Relaxed surfaces of Mn3Sn2Pd5 (R-3m)

Miller indices refer to the conventional cell with roughly a = 4.5 Å, c = 27.6 Å. A slab's termination, or an adsorbate's site, needn't be the most stable one. Unless it was free, the lattice is the bulk crystal's, which may come from another functional.

A (11-20) slab (30 Mn, 50 Pd and 20 Sn atoms), relaxed in r2SCAN:
100
Lattice="7.7808 0 0 -2.5936 18.3889 0 0 0 23.2645" pbc="T T F"
Sn 5.204 1.871 6.958
Sn 5.171 7.323 6.958
Sn 0.017 11.066 6.958
Sn -0.017 16.518 6.958
Mn 0 0 7.145
Mn 2.594 9.194 7.145
Mn 2.58 3.684 7.162
Mn 0.014 5.51 7.162
Mn 5.174 12.879 7.162
Mn 2.607 14.704 7.162
Pd 2.646 0.861 7.273
Pd -0.054 2.821 7.305
Pd 5.187 4.597 7.258
Pd 2.647 6.374 7.305
Pd -0.052 8.333 7.273
Pd 5.24 10.056 7.273
Pd 2.54 12.015 7.305
Pd 0 13.792 7.258
Pd 5.241 15.568 7.305
Pd 2.541 17.528 7.273
Mn 3.89 0 9.428
Pd 6.449 0.939 9.393
Sn 1.293 1.839 9.373
Pd 3.914 2.74 9.354
Mn 6.463 3.746 9.415
Pd 1.297 4.597 9.399
Mn 3.911 5.449 9.415
Pd 6.461 6.455 9.354
Sn 1.301 7.355 9.373
Pd 3.926 8.256 9.393
Mn -1.297 9.194 9.428
Pd 1.262 10.133 9.393
Sn 3.887 11.034 9.373
Pd -1.274 11.934 9.354
Mn 1.276 12.94 9.415
Pd 3.89 13.792 9.399
Mn -1.276 14.643 9.415
Pd 1.274 15.649 9.354
Sn 3.894 16.549 9.373
Pd -1.262 17.45 9.393
Mn 0 0 11.632
Pd 2.559 0.95 11.632
Sn 5.177 1.859 11.632
Pd 0.016 2.781 11.632
Mn 2.607 3.728 11.632
Pd 5.187 4.597 11.632
Mn -0.014 5.467 11.632
Pd 2.577 6.413 11.632
Sn 5.198 7.336 11.632
Pd 0.034 8.245 11.632
Mn 2.594 9.194 11.632
Pd 5.153 10.144 11.632
Sn -0.011 11.053 11.632
Pd 2.61 11.976 11.632
Mn 5.201 12.922 11.632
Pd 0 13.792 11.632
Mn 2.58 14.661 11.632
Pd 5.171 15.607 11.632
Sn 0.011 16.53 11.632
Pd 2.628 17.439 11.632
Mn 3.89 0 13.836
Mn 6.463 3.746 13.85
Mn 3.911 5.449 13.85
Mn -1.297 9.194 13.836
Mn 1.276 12.94 13.85
Mn -1.276 14.643 13.85
Pd 6.449 0.939 13.871
Sn 1.293 1.839 13.892
Pd 3.914 2.74 13.91
Pd 1.297 4.597 13.865
Pd 6.461 6.455 13.91
Sn 1.301 7.355 13.892
Pd 3.926 8.256 13.871
Pd 1.262 10.133 13.871
Sn 3.887 11.034 13.892
Pd -1.274 11.934 13.91
Pd 3.89 13.792 13.865
Pd 1.274 15.649 13.91
Sn 3.894 16.549 13.892
Pd -1.262 17.45 13.871
Pd 2.646 0.861 15.991
Pd -0.054 2.821 15.96
Pd 5.187 4.597 16.007
Pd 2.647 6.374 15.96
Pd -0.052 8.333 15.991
Pd 5.24 10.056 15.991
Pd 2.54 12.015 15.96
Pd 0 13.792 16.007
Pd 5.241 15.568 15.96
Pd 2.541 17.528 15.991
Mn 0 0 16.12
Mn 2.58 3.684 16.102
Mn 0.014 5.51 16.102
Mn 2.594 9.194 16.12
Mn 5.174 12.879 16.102
Mn 2.607 14.704 16.102
Sn 5.204 1.871 16.307
Sn 5.171 7.323 16.307
Sn 0.017 11.066 16.307
Sn -0.017 16.518 16.307

A (1 0 -1 10) slab (30 Mn, 50 Pd and 20 Sn atoms), relaxed in r2SCAN:
100
Lattice="4.4923 0 0 0 31.7936 0 0 0 23.3656" pbc="T T F"
Sn 2.246 9.466 7.017
Sn 2.246 15.844 7.028
Sn 2.246 25.362 7.017
Sn 2.246 31.741 7.028
Mn 2.246 3.182 7.212
Mn 2.246 6.328 7.244
Mn 2.246 12.623 7.164
Mn 2.246 19.079 7.212
Mn 2.246 22.224 7.244
Mn 2.246 28.52 7.164
Pd 0 1.483 7.309
Pd 0 7.935 7.319
Pd 0 10.99 7.301
Pd 0 14.278 7.306
Pd 0 17.38 7.309
Pd 0 23.831 7.319
Pd 0 26.886 7.301
Pd 0 30.174 7.306
Pd 0 4.797 7.409
Pd 0 20.694 7.409
Pd 2.246 1.482 9.433
Sn 0 3.095 9.441
Mn 0 6.406 9.446
Pd 2.246 7.957 9.428
Pd 2.246 11.002 9.422
Sn 0 12.615 9.412
Pd 2.246 14.239 9.389
Pd 2.246 17.379 9.433
Sn 0 18.992 9.441
Mn 0 22.303 9.446
Pd 2.246 23.854 9.428
Pd 2.246 26.899 9.422
Sn 0 28.511 9.412
Pd 2.246 30.136 9.389
Pd 2.246 4.766 9.463
Mn 0 9.451 9.498
Mn 0 15.825 9.453
Pd 2.246 20.662 9.463
Mn 0 25.348 9.498
Mn 0 31.722 9.453
Pd 0 4.717 11.64
Pd 0 20.614 11.64
Pd 0 1.516 11.726
Mn 2.246 3.117 11.683
Sn 2.246 6.356 11.684
Pd 0 7.943 11.711
Mn 2.246 9.53 11.662
Pd 0 11.065 11.683
Mn 2.246 12.601 11.703
Pd 0 14.188 11.654
Sn 2.246 15.774 11.682
Pd 0 17.413 11.726
Mn 2.246 19.014 11.683
Sn 2.246 22.253 11.684
Pd 0 23.839 11.711
Mn 2.246 25.426 11.662
Pd 0 26.962 11.683
Mn 2.246 28.497 11.703
Pd 0 30.084 11.654
Sn 2.246 31.671 11.682
Pd 2.246 1.468 13.902
Sn 0 3.139 13.924
Pd 2.246 4.751 13.932
Mn 0 6.305 13.913
Pd 2.246 11.128 13.943
Mn 0 12.679 13.868
Pd 2.246 14.173 13.937
Mn 0 15.724 13.919
Pd 2.246 17.365 13.902
Sn 0 19.035 13.924
Pd 2.246 20.648 13.932
Mn 0 22.202 13.913
Pd 2.246 27.025 13.943
Mn 0 28.576 13.868
Pd 2.246 30.07 13.937
Mn 0 31.621 13.919
Pd 2.246 7.891 13.977
Sn 0 9.516 13.954
Pd 2.246 23.788 13.977
Sn 0 25.412 13.954
Pd 0 1.436 15.957
Pd 0 14.196 16.046
Pd 0 17.333 15.957
Pd 0 30.092 16.046
Pd 0 4.75 16.056
Pd 0 7.853 16.059
Pd 0 11.141 16.065
Mn 2.246 15.803 16.121
Pd 0 20.647 16.056
Pd 0 23.749 16.059
Pd 0 27.038 16.065
Mn 2.246 31.699 16.121
Mn 2.246 3.051 16.153
Mn 2.246 9.507 16.202
Mn 2.246 18.948 16.153
Mn 2.246 25.404 16.202
Sn 2.246 6.286 16.338
Sn 2.246 12.665 16.349
Sn 2.246 22.183 16.338
Sn 2.246 28.561 16.349

A (10-17) slab (24 Mn, 40 Pd and 16 Sn atoms, net moment 0.5 μB), relaxed in r2SCAN:
80
Lattice="4.4923 0 0 0 25.8411 0 0 0 25.3539" pbc="T T F"
Pd 0 16.319 7.506
Mn 0 4.72 7.638
Mn 2.246 17.709 7.631
Sn 0 7.828 7.774
Pd 2.246 6.287 7.888
Pd 0 19.242 7.927
Sn 2.246 20.792 7.881
Pd 2.246 9.265 8.339
Pd 0 22.218 8.441
Mn 0 10.882 8.497
Mn 2.246 23.834 8.564
Sn 2.246 1.126 8.882
Pd 2.246 12.454 8.922
Sn 0 14.016 8.868
Pd 0 25.401 8.955
Pd 0 2.622 9.332
Pd 2.246 15.571 9.324
Mn 2.246 4.215 9.508
Mn 0 17.313 9.768
Pd 0 5.855 9.935
Pd 2.246 18.874 10.027
Mn 2.246 7.341 10.252
Mn 0 20.312 10.335
Pd 0 8.869 10.407
Pd 2.246 21.864 10.524
Sn 2.246 10.474 10.701
Sn 0 23.467 10.803
Pd 0 12.136 10.985
Pd 2.246 25.073 11.043
Mn 0 0.756 11.335
Mn 2.246 13.691 11.284
Pd 2.246 2.269 11.472
Pd 0 15.178 11.483
Sn 0 3.829 11.793
Sn 2.246 16.782 11.822
Pd 2.246 5.386 12.059
Pd 0 18.382 12.227
Mn 0 7.013 12.353
Mn 2.246 19.992 12.46
Pd 2.246 8.543 12.638
Pd 0 21.523 12.716
Mn 0 10.075 12.894
Mn 2.246 23.054 13.001
Pd 2.246 11.685 13.127
Pd 0 24.68 13.295
Sn 0 13.284 13.532
Sn 2.246 0.396 13.561
Pd 0 1.956 13.882
Pd 2.246 14.888 13.871
Mn 2.246 3.469 14.019
Mn 0 16.375 14.07
Pd 0 4.994 14.311
Pd 2.246 17.93 14.369
Sn 2.246 6.6 14.551
Sn 0 19.592 14.653
Pd 0 8.202 14.83
Pd 2.246 21.197 14.947
Mn 2.246 9.755 15.019
Mn 0 22.725 15.102
Pd 0 11.192 15.327
Pd 2.246 24.211 15.419
Mn 2.246 12.753 15.586
Mn 0 0.01 15.846
Pd 2.246 1.603 16.022
Pd 0 14.496 16.03
Pd 2.246 4.666 16.399
Pd 0 17.612 16.431
Sn 0 3.1 16.472
Sn 2.246 16.051 16.486
Mn 0 6.232 16.79
Pd 2.246 7.848 16.913
Mn 2.246 19.184 16.857
Pd 0 20.801 17.015
Pd 2.246 10.824 17.427
Sn 0 9.275 17.473
Pd 0 23.779 17.466
Sn 2.246 22.239 17.58
Mn 0 12.358 17.723
Mn 2.246 25.346 17.715
Pd 2.246 13.748 17.847

A (22-43) slab (30 Mn, 50 Pd and 20 Sn atoms, net moment 0.1 μB), relaxed in r2SCAN with the first 38 atoms held:
100
Lattice="7.7808 0 0 1.2968 18.5255 0 0 0 25.3147" pbc="T T F"
Mn 1.297 17.981 10.596
Pd 2.594 0.372 10.708
Sn 5.187 1.298 10.821
Pd 7.781 2.215 10.933
Mn 2.594 3.158 11.049
Pd 5.187 4.019 11.154
Mn 7.781 4.88 11.259
Pd 2.594 5.822 11.374
Sn 5.187 6.739 11.486
Pd 7.781 7.665 11.599
Mn 2.594 8.582 11.711
Pd 5.187 9.499 11.823
Sn 7.781 10.424 11.936
Pd 2.594 11.342 12.048
Mn 5.187 12.284 12.163
Pd 7.781 13.145 12.268
Mn 2.594 14.006 12.374
Pd 5.187 14.948 12.489
Sn 7.781 15.866 12.601
Pd 2.594 16.792 12.714
Mn 5.187 17.709 12.826
Pd 6.484 0.1 12.938
Sn 1.297 1.025 13.051
Pd 3.89 1.943 13.163
Mn 6.484 2.885 13.278
Pd 1.297 3.746 13.383
Mn 3.89 4.607 13.488
Pd 6.484 5.55 13.604
Sn 1.297 6.467 13.716
Pd 3.89 7.393 13.829
Mn 6.484 8.31 13.941
Pd 1.297 9.226 14.053
Sn 3.89 10.152 14.166
Pd 6.484 11.07 14.278
Mn 1.297 12.012 14.393
Pd 3.89 12.873 14.498
Mn 6.484 13.734 14.603
Pd 1.297 14.676 14.718
Sn 7.739 11.098 7.296
Pd 7.752 8.455 7.364
Mn 2.56 9.238 7.378
Pd 5.169 10.049 7.555
Mn 5.174 12.794 7.739
Pd 2.521 11.938 7.78
Pd 7.788 13.718 7.948
Mn 2.615 14.619 7.939
Sn 7.77 16.444 7.957
Pd 5.245 15.451 8.19
Sn 1.314 1.584 8.42
Pd 2.558 17.375 8.376
Mn 5.193 18.251 8.351
Pd 6.524 0.591 8.593
Pd 3.852 2.481 8.847
Mn 6.466 3.389 8.824
Pd 1.291 4.225 9.037
Mn 3.908 5.168 9.015
Sn 1.328 6.926 9.071
Pd 6.505 6.064 9.24
Pd 3.887 7.91 9.352
Mn 6.447 8.82 9.51
Pd 1.256 9.749 9.661
Sn 3.879 10.692 9.736
Pd 6.518 11.612 9.825
Mn 1.272 12.571 9.974
Pd 3.89 13.428 10.053
Mn 6.503 14.28 10.18
Pd 1.276 15.27 10.237
Sn 3.894 16.16 10.369
Pd 6.518 17.071 10.487
Sn 3.892 15.613 14.832
Pd 6.507 16.513 14.934
Mn 1.294 17.42 15.026
Pd 3.854 18.362 15.171
Sn 5.192 0.745 15.272
Pd 7.822 1.606 15.407
Mn 2.592 2.638 15.461
Pd 5.205 3.5 15.572
Mn 7.843 4.324 15.644
Pd 2.652 5.363 15.815
Sn 5.208 6.293 16.077
Pd 7.824 7.185 16.07
Pd 5.233 9.01 16.166
Mn 2.61 8.081 16.281
Pd 2.577 10.851 16.37
Sn 7.813 9.902 16.533
Mn 5.185 11.733 16.617
Pd 7.789 12.622 16.617
Mn 2.606 13.504 16.83
Pd 5.217 14.407 16.8
Pd 2.534 16.278 17.048
Sn 7.759 15.271 17.228
Mn 5.174 17.141 17.294
Pd 7.802 18.009 17.255
Pd 3.82 1.386 17.449
Sn 1.291 0.394 17.713
Mn 6.455 2.202 17.695
Pd 1.302 3.109 17.686
Mn 3.866 4.017 17.829
Pd 6.572 4.797 17.797
Sn 1.281 5.781 18.146

A (22-43) slab (30 Mn, 50 Pd and 20 Sn atoms), relaxed in r2SCAN with the first 38 atoms held:
100
Lattice="7.7808 0 0 1.2968 18.5255 0 0 0 25.3157" pbc="T T F"
Pd 2.594 17.337 10.597
Mn 5.187 18.253 10.709
Pd 6.484 0.644 10.821
Sn 1.297 1.57 10.934
Pd 3.89 2.488 11.047
Mn 6.484 3.43 11.162
Pd 1.297 4.291 11.267
Mn 3.89 5.152 11.372
Pd 6.484 6.094 11.487
Sn 1.297 7.012 11.599
Pd 3.89 7.938 11.712
Mn 6.484 8.854 11.824
Pd 1.297 9.771 11.936
Sn 3.89 10.697 12.049
Pd 6.484 11.614 12.161
Mn 1.297 12.557 12.276
Pd 3.89 13.418 12.382
Mn 6.484 14.279 12.487
Pd 1.297 15.221 12.602
Sn 3.89 16.138 12.714
Pd 6.484 17.064 12.827
Mn 1.297 17.981 12.939
Pd 2.594 0.372 13.051
Sn 5.187 1.298 13.164
Pd 7.781 2.215 13.276
Mn 2.594 3.158 13.391
Pd 5.187 4.019 13.496
Mn 7.781 4.88 13.601
Pd 2.594 5.822 13.717
Sn 5.187 6.739 13.829
Pd 7.781 7.665 13.942
Mn 2.594 8.582 14.054
Pd 5.187 9.499 14.166
Sn 7.781 10.424 14.279
Pd 2.594 11.342 14.391
Mn 5.187 12.284 14.506
Pd 7.781 13.145 14.611
Mn 2.594 14.006 14.716
Sn 1.296 7.635 7.16
Mn 6.498 9.474 7.44
Sn 3.896 11.338 7.435
Pd 3.792 8.683 7.477
Pd 1.314 10.332 7.632
Mn 1.284 13.105 7.843
Pd 6.455 12.193 7.874
Mn 6.502 14.881 8.049
Pd 3.9 13.978 8.059
Sn 3.873 16.708 8.074
Pd 1.345 15.737 8.306
Mn 7.776 -0.001 8.459
Sn 5.194 1.85 8.54
Pd 6.438 17.64 8.485
Pd 2.623 0.861 8.709
Mn 2.567 3.654 8.939
Pd 7.738 2.741 8.959
Mn 7.784 5.425 9.076
Pd 5.183 4.492 9.158
Pd 2.571 6.356 9.249
Sn 5.179 7.193 9.211
Pd 7.729 8.17 9.502
Mn 2.561 9.125 9.667
Pd 5.157 10.006 9.743
Sn 7.775 10.961 9.845
Pd 2.614 11.881 9.916
Mn 5.167 12.832 10.078
Pd 7.776 13.702 10.167
Mn 2.61 14.551 10.291
Pd 5.161 15.532 10.351
Sn 7.77 16.431 10.484
Pd 5.16 14.968 14.857
Sn 7.774 15.886 14.947
Pd 2.617 16.782 15.054
Mn 5.184 17.704 15.141
Pd 6.443 0.114 15.294
Sn 1.304 1.01 15.379
Pd 3.922 1.9 15.493
Mn 6.505 2.914 15.562
Pd 1.352 3.776 15.658
Mn 3.968 4.641 15.769
Pd 6.49 5.622 15.981
Pd 3.885 7.44 16.11
Sn 1.257 6.568 16.217
Mn 6.478 8.35 16.329
Pd 1.35 9.276 16.279
Pd 6.461 11.127 16.482
Sn 3.926 10.151 16.673
Mn 1.295 12.008 16.726
Pd 3.896 12.888 16.726
Mn 6.493 13.785 16.94
Pd 1.327 14.686 16.911
Pd 6.43 16.581 17.167
Sn 3.87 15.548 17.355
Mn 1.295 17.422 17.405
Pd 3.932 18.298 17.372
Pd 7.743 1.665 17.56
Pd 5.249 3.441 17.73
Sn 5.19 0.731 17.814
Mn 2.604 2.505 17.783
Mn 7.829 4.291 17.902
Pd 2.699 5.089 17.899

A (10-17) slab (24 Mn, 40 Pd and 16 Sn atoms), relaxed in r2SCAN with the first 32 atoms held:
80
Lattice="4.4923 0 0 0 25.8411 0 0 0 25.0404" pbc="T T F"
Pd 0 3.488 10.478
Pd 2.246 16.408 10.478
Sn 2.246 5.057 10.751
Sn 0 17.977 10.751
Pd 0 6.632 11.019
Pd 2.246 19.552 11.019
Mn 2.246 8.2 11.293
Mn 0 21.12 11.293
Pd 0 9.768 11.567
Pd 2.246 22.689 11.567
Sn 2.246 11.343 11.834
Sn 0 24.263 11.834
Pd 0 12.912 12.108
Pd 2.246 25.832 12.108
Mn 0 1.578 12.363
Mn 2.246 14.498 12.363
Pd 2.246 3.106 12.677
Pd 0 16.027 12.677
Mn 0 4.635 12.99
Mn 2.246 17.555 12.99
Pd 2.246 6.221 13.246
Pd 0 19.142 13.246
Sn 0 7.79 13.52
Sn 2.246 20.711 13.52
Pd 2.246 9.365 13.787
Pd 0 22.286 13.787
Mn 0 10.933 14.061
Mn 2.246 23.854 14.061
Pd 2.246 12.501 14.335
Pd 0 25.422 14.335
Sn 2.246 1.156 14.603
Sn 0 14.076 14.603
Pd 0 10.8 7.467
Pd 2.246 23.721 7.467
Mn 2.246 12.193 7.578
Mn 0 25.114 7.578
Sn 0 2.384 7.831
Sn 2.246 15.304 7.831
Pd 2.246 0.824 7.872
Pd 0 13.745 7.872
Pd 2.246 3.82 8.374
Pd 0 16.741 8.374
Mn 0 5.429 8.499
Mn 2.246 18.35 8.499
Pd 2.246 6.988 8.919
Sn 0 8.547 8.923
Pd 0 19.909 8.919
Sn 2.246 21.468 8.923
Pd 2.246 10.101 9.346
Pd 0 23.022 9.346
Mn 0 11.812 9.712
Mn 2.246 24.733 9.712
Pd 0 0.464 9.95
Pd 2.246 13.385 9.95
Mn 2.246 1.926 10.263
Mn 0 14.847 10.263
Pd 0 2.752 14.897
Pd 2.246 15.672 14.897
Mn 2.246 4.288 15.072
Mn 0 17.208 15.072
Pd 0 5.781 15.397
Pd 2.246 18.701 15.397
Mn 2.246 7.423 15.793
Mn 0 20.343 15.793
Pd 0 9.009 15.976
Pd 2.246 21.93 15.976
Sn 2.246 10.52 16.412
Pd 0 12.106 16.428
Sn 0 23.44 16.412
Pd 2.246 25.026 16.428
Mn 0 0.751 16.835
Mn 2.246 13.672 16.835
Pd 2.246 2.365 16.975
Pd 0 15.286 16.975
Pd 2.246 5.355 17.43
Pd 0 18.276 17.43
Sn 0 3.803 17.532
Sn 2.246 16.724 17.532
Mn 0 6.922 17.685
Mn 2.246 19.842 17.685

A (11-23) slab (30 Mn, 50 Pd and 20 Sn atoms), relaxed in r2SCAN:
100
Lattice="7.7808 0 0 -2.5936 18.9296 0 0 0 25.6281" pbc="T T F"
Pd 5.111 0.356 7.484
Mn -0.043 1.139 7.573
Sn 5.172 2.972 7.675
Pd 2.582 1.915 7.843
Sn 3.883 12.431 7.781
Pd -0.033 3.75 8.251
Mn 2.626 4.602 8.282
Pd -1.428 13.418 8.259
Mn 1.255 14.244 8.346
Pd 5.253 5.5 8.581
Mn 0.081 6.385 8.643
Pd 3.821 14.996 8.649
Mn -1.304 15.968 8.723
Sn 5.216 8.197 8.855
Pd 2.7 7.208 8.961
Sn 3.94 17.65 8.983
Pd 1.309 16.806 9.059
Mn 2.617 9.992 9.327
Pd 0.002 9.055 9.361
Pd -1.272 18.583 9.403
Pd 5.193 10.824 9.622
Mn 3.873 0.537 9.696
Sn 0.001 11.741 9.719
Pd 6.468 1.435 9.935
Sn 1.323 2.34 10.099
Pd 2.513 12.668 10.151
Pd 3.976 3.25 10.268
Mn 6.513 4.172 10.502
Mn 5.124 13.609 10.478
Pd 1.367 5.021 10.649
Pd -0.051 14.454 10.66
Mn 3.97 5.868 10.843
Mn 2.538 15.303 10.924
Pd 6.539 6.84 10.994
Pd 5.136 16.252 11.131
Sn 1.379 7.714 11.202
Pd 3.965 8.656 11.402
Sn -0.016 17.121 11.375
Mn -1.273 9.51 11.65
Pd 2.663 17.999 11.553
Pd 1.334 10.427 11.821
Mn 5.182 18.894 11.81
Sn 3.948 11.306 12.047
Pd 2.551 0.874 12.08
Sn 5.162 1.767 12.275
Pd -1.208 12.169 12.262
Pd -0.009 2.701 12.457
Mn 2.599 3.606 12.646
Mn 1.308 13.103 12.589
Pd 5.188 4.465 12.814
Pd 3.89 13.93 12.815
Mn -0.005 5.326 12.982
Mn -1.309 14.758 13.04
Pd 2.604 6.231 13.17
Sn 5.214 7.164 13.354
Pd 1.207 15.692 13.368
Pd 0.042 8.058 13.548
Sn 3.832 16.554 13.583
Mn 2.599 8.967 13.819
Pd -1.335 17.434 13.809
Mn 1.272 18.351 13.979
Pd 5.118 9.862 14.076
Pd 6.41 0.274 14.227
Sn 0.015 10.741 14.255
Sn 1.215 1.218 14.427
Pd 2.644 11.609 14.498
Pd 3.835 2.091 14.634
Mn 5.242 12.558 14.706
Mn 6.406 3.063 14.786
Pd 1.227 3.911 14.979
Pd 0.05 13.407 14.969
Mn 3.862 4.759 15.126
Mn 2.655 14.252 15.152
Pd 6.399 5.681 15.36
Sn 1.271 6.591 15.529
Pd 5.267 15.192 15.479
Pd 3.907 7.496 15.694
Mn 6.502 8.394 15.933
Sn -0.002 16.12 15.911
Pd 2.587 17.037 16.007
Pd 1.273 9.278 16.226
Mn 5.164 17.869 16.303
Pd -0.001 18.806 16.267
Sn 3.841 10.211 16.646
Pd -1.309 11.055 16.571
Pd -0.106 1.724 16.668
Sn 5.158 0.735 16.774
Mn 1.304 11.893 16.906
Mn 2.513 2.547 16.985
Pd 5.122 3.431 17.047
Pd 3.958 12.866 16.981
Mn -0.031 4.33 17.346
Mn -1.256 13.616 17.284
Pd 2.628 5.182 17.376
Pd 1.427 14.443 17.371
Pd 0.012 7.016 17.786
Sn 3.896 15.43 17.848
Sn 5.203 5.959 17.954
Mn 2.637 7.793 18.056
Pd 5.264 8.576 18.145

A (22-49) slab (30 Mn, 50 Pd and 20 Sn atoms, net moment 0.4 μB), relaxed in r2SCAN with the first 39 atoms held:
100
Lattice="7.7808 0 0 1.2968 19.5846 0 0 0 25.6567" pbc="T T F"
Pd 2.594 7.568 10.817
Mn 1.297 14.454 10.948
Pd 6.484 1.64 11.037
Sn 5.187 8.436 11.135
Pd 3.89 15.268 11.247
Sn 1.297 2.516 11.358
Pd 7.781 9.312 11.456
Mn 6.484 16.082 11.545
Pd 3.89 3.384 11.676
Mn 2.594 10.179 11.774
Pd 1.297 16.974 11.872
Mn 6.484 4.275 12.003
Pd 5.187 11.046 12.092
Sn 3.89 17.842 12.19
Pd 1.297 5.089 12.301
Sn 7.781 11.922 12.412
Pd 6.484 18.718 12.511
Mn 3.89 5.904 12.6
Pd 2.594 12.79 12.731
Mn 0 0 12.828
Pd 6.484 6.795 12.926
Pd 2.594 0.867 13.146
Mn 5.187 13.681 13.057
Sn 1.297 7.663 13.244
Pd 7.781 14.495 13.356
Sn 5.187 1.743 13.467
Pd 3.89 8.539 13.565
Mn 2.594 15.31 13.654
Pd 7.781 2.611 13.785
Mn 6.484 9.406 13.883
Pd 5.187 16.201 13.981
Mn 2.594 3.502 14.112
Pd 1.297 10.273 14.201
Sn 7.781 17.069 14.299
Pd 5.187 4.317 14.41
Sn 3.89 11.149 14.521
Pd 2.594 17.945 14.62
Mn 7.781 5.131 14.709
Pd 6.484 12.017 14.84
Sn 1.274 4.07 7.18
Pd 3.747 5.012 7.712
Mn 6.452 5.802 7.874
Pd 1.241 6.59 8.231
Sn 7.821 13.509 8.216
Mn 3.882 7.5 8.417
Pd 5.082 0.692 8.528
Mn 7.735 1.545 8.625
Pd 2.537 14.442 8.747
Pd 6.518 8.269 8.855
Sn 1.282 9.229 8.882
Mn 5.209 15.243 8.935
Pd 2.501 2.385 8.98
Sn 5.117 3.25 9.123
Pd 7.768 15.997 9.263
Mn 2.63 16.953 9.446
Pd 3.863 10.026 9.457
Pd 7.685 4.098 9.566
Mn 6.484 10.943 9.552
Pd 5.232 17.751 9.857
Sn 7.857 18.597 9.907
Mn 2.526 5.008 9.953
Pd 1.283 11.747 9.962
Pd 5.167 5.823 10.221
Sn 3.892 12.647 10.17
Pd 2.616 19.513 10.385
Mn 7.783 6.648 10.532
Pd 6.457 13.505 10.607
Mn 3.856 0.764 10.748
Mn 5.223 18.845 14.906
Pd 2.555 6.024 15.045
Mn 1.316 12.919 15.143
Pd 6.472 0.091 15.271
Sn 5.195 6.9 15.331
Pd 3.926 13.748 15.438
Pd 7.814 7.815 15.615
Sn 1.233 1.022 15.748
Mn 6.551 14.588 15.7
Pd 3.858 1.883 15.81
Mn 2.626 8.654 15.965
Pd 1.397 15.482 16.104
Mn 6.45 2.688 16.223
Pd 5.176 9.506 16.33
Pd 1.291 3.623 16.411
Sn 3.959 16.337 16.531
Pd 6.562 17.234 16.667
Mn 3.908 4.403 16.807
Sn 7.735 10.417 16.821
Pd 2.571 11.253 16.852
Pd 6.548 5.265 16.988
Mn 1.34 18.053 17.02
Pd 3.987 18.903 17.118
Mn 5.183 12.065 17.261
Pd 7.838 13.043 17.431
Sn 1.334 6.005 17.648
Pd 3.916 7.034 17.61
Mn 2.636 13.753 17.769
Pd 5.324 14.569 17.939
Mn 6.523 7.801 17.966
Pd 1.341 8.589 18.153
Sn 7.779 15.562 18.466

A (2 0 -2 11) slab (24 Mn, 40 Pd and 16 Sn atoms, net moment 0.3 μB), relaxed in r2SCAN with the first 31 atoms held:
80
Lattice="4.4923 0 0 -2.2461 23.2731 0 0 0 27.7781" pbc="T T F"
Mn 0 4.769 11.584
Pd 0 13.016 11.751
Mn 0 21.34 11.859
Pd 2.246 6.294 12.042
Sn 2.246 14.542 12.209
Pd 2.246 22.82 12.352
Sn 0 7.825 12.495
Pd 0 16.073 12.662
Mn 2.246 1.027 12.845
Pd 2.246 9.351 12.953
Mn 2.246 17.598 13.121
Pd 0 2.572 13.288
Mn 0 10.896 13.396
Pd 0 19.122 13.579
Sn 2.246 4.097 13.746
Pd 2.246 12.376 13.889
Sn 2.246 20.654 14.032
Pd 0 5.629 14.199
Mn 0 13.856 14.382
Pd 0 22.18 14.49
Mn 2.246 7.154 14.658
Pd 2.246 15.401 14.825
Mn 0 0.451 14.933
Pd 0 8.678 15.116
Sn 0 16.926 15.283
Pd 2.246 1.932 15.426
Sn 2.246 10.21 15.569
Pd 2.246 18.458 15.736
Mn 0 3.412 15.919
Pd 0 11.735 16.027
Mn 0 19.983 16.194
Pd 2.246 21.216 7.488
Sn 0 22.656 7.55
Pd 0 0.836 8.207
Mn 2.246 2.388 8.502
Mn 0 9.187 8.468
Pd 2.246 10.718 8.908
Mn 2.246 18.994 8.894
Sn 0 12.259 9.001
Pd 0 3.902 9.088
Sn 2.246 5.474 9.279
Pd 0 20.471 9.295
Pd 2.246 13.637 9.7
Pd 0 6.908 9.909
Mn 2.246 21.943 9.88
Mn 0 15.199 9.995
Pd 2.246 0.22 10.244
Mn 2.246 8.465 10.28
Pd 2.246 16.687 10.535
Sn 0 1.74 10.688
Sn 0 18.188 10.785
Pd 0 10.048 10.876
Pd 2.246 3.287 11.119
Mn 2.246 11.498 11.372
Pd 2.246 19.751 11.453
Pd 2.246 5.004 16.323
Mn 2.246 13.255 16.43
Pd 2.246 21.467 16.668
Pd 0 14.674 16.908
Sn 0 6.573 16.987
Sn 0 23.032 17.081
Pd 2.246 8.075 17.244
Mn 2.246 16.203 17.338
Pd 0 1.268 17.535
Mn 0 9.565 17.787
Mn 2.246 2.821 17.897
Pd 0 17.861 17.906
Pd 2.246 11.14 18.083
Pd 0 4.296 18.479
Sn 2.246 19.346 18.532
Pd 0 20.898 18.69
Sn 0 12.516 18.78
Mn 2.246 5.776 18.881
Pd 2.246 14.059 18.931
Mn 2.246 22.399 19.291
Mn 0 15.568 19.407
Pd 2.246 0.664 19.57
Pd 2.246 16.933 19.692
Sn 0 2.118 20.229
Pd 2.246 3.556 20.286
